Relaxed structures: P63/mmc MoSe2(0001) on Fm-3m Ar(111)

4 cells of MoSe2(0001) on 3 of Ar(111), with [2-1-10] along [1-21]; the film is strained by −4.2% and −4.2% in the plane and +2.6% along its normal. The learned potential PET-MAD placed the film on the substrate, for up to three pairs of terminations. DFT then relaxed up to 6 Å on each side of the interface, with the rest of the substrate held and the rest of the film rigid, and the same atoms of each slab alone.

The interface (21 Ar, 16 Mo and 32 Se atoms), relaxed in r2SCAN+rVV10:
69
Lattice="0 6.3399 0 -5.4905 -3.1699 0 0 0 60.48" pbc="T T F"
Ar -3.694 -0.013 7.352
Ar -0.034 -0.013 7.352
Ar -1.864 3.157 7.352
Ar -3.703 -2.132 10.441
Ar -1.873 1.038 10.441
Ar -0.043 4.208 10.441
Ar -1.83 -1.057 13.581
Ar -3.66 2.113 13.581
Ar 0 2.113 13.581
Ar -3.66 0 16.569
Ar 0 0 16.569
Ar -1.83 3.17 16.569
Ar -3.66 -2.113 19.558
Ar -1.83 1.057 19.558
Ar 0 4.227 19.558
Ar -5.446 -2.786 22.734
Ar -3.612 0.382 22.733
Ar -1.784 3.554 22.719
Ar -3.524 -1.631 25.827
Ar -5.397 1.539 25.815
Ar -1.711 1.561 25.838
Se -4.468 -1.325 29.524
Se -1.721 0.258 29.522
Se -4.464 1.845 29.524
Se -1.721 3.43 29.52
Mo -3.549 0.259 31.23
Mo -0.807 1.845 31.229
Mo -3.549 3.43 31.229
Mo -0.806 5.014 31.229
Se -4.466 -1.325 32.936
Se -1.72 0.259 32.938
Se -4.465 1.845 32.936
Se -1.72 3.43 32.938
Se -3.552 0.263 36.235
Se -0.807 1.848 36.235
Se -3.552 3.433 36.235
Se -0.807 5.018 36.235
Mo -4.466 -1.322 37.941
Mo -1.721 0.263 37.941
Mo -4.466 1.848 37.941
Mo -1.721 3.433 37.941
Se -3.551 0.263 39.648
Se -0.806 1.848 39.648
Se -3.551 3.433 39.648
Se -0.806 5.018 39.648
Se -4.466 -1.323 42.961
Se -1.721 0.262 42.961
Se -4.466 1.847 42.961
Se -1.721 3.432 42.961
Mo -3.552 0.262 44.666
Mo -0.807 1.847 44.666
Mo -3.552 3.432 44.666
Mo -0.807 5.017 44.666
Se -4.465 -1.322 46.372
Se -1.72 0.263 46.372
Se -4.465 1.847 46.372
Se -1.72 3.432 46.372
Se -3.546 0.264 49.687
Se -0.8 1.849 49.687
Se -3.546 3.434 49.687
Se -0.8 5.019 49.687
Mo -4.46 -1.321 51.385
Mo -1.714 0.264 51.385
Mo -4.46 1.849 51.385
Mo -1.714 3.434 51.385
Se -3.543 0.264 53.091
Se -0.798 1.849 53.091
Se -3.543 3.434 53.091
Se -0.798 5.019 53.091

The strained slab of P63/mmc MoSe2(0001) alone (16 Mo and 32 Se atoms), relaxed in r2SCAN+rVV10:
48
Lattice="0 6.3399 0 -5.4905 -3.1699 0 0 0 38.4" pbc="T T F"
Se -4.463 -1.324 7.417
Se -1.719 0.26 7.416
Se -4.464 1.845 7.417
Se -1.718 3.43 7.418
Mo -3.548 0.261 9.123
Mo -0.803 1.844 9.123
Mo -3.549 3.43 9.122
Mo -0.802 5.016 9.123
Se -4.463 -1.325 10.83
Se -1.718 0.261 10.831
Se -4.463 1.846 10.831
Se -1.718 3.431 10.829
Se -3.553 0.262 14.133
Se -0.808 1.847 14.133
Se -3.553 3.432 14.133
Se -0.808 5.017 14.133
Mo -4.467 -1.323 15.839
Mo -1.722 0.261 15.839
Mo -4.467 1.846 15.839
Mo -1.722 3.431 15.839
Se -3.553 0.262 17.546
Se -0.807 1.847 17.546
Se -3.553 3.432 17.546
Se -0.807 5.016 17.546
Se -4.467 -1.324 20.859
Se -1.722 0.261 20.859
Se -4.467 1.846 20.859
Se -1.722 3.431 20.859
Mo -3.553 0.261 22.564
Mo -0.808 1.846 22.564
Mo -3.553 3.431 22.564
Mo -0.808 5.016 22.564
Se -4.466 -1.324 24.269
Se -1.721 0.261 24.269
Se -4.466 1.846 24.269
Se -1.721 3.431 24.269
Se -3.547 0.263 27.585
Se -0.801 1.848 27.585
Se -3.547 3.433 27.585
Se -0.801 5.018 27.585
Mo -4.461 -1.323 29.283
Mo -1.716 0.262 29.283
Mo -4.461 1.847 29.283
Mo -1.716 3.432 29.283
Se -3.544 0.263 30.989
Se -0.799 1.848 30.989
Se -3.544 3.433 30.989
Se -0.799 5.017 30.989
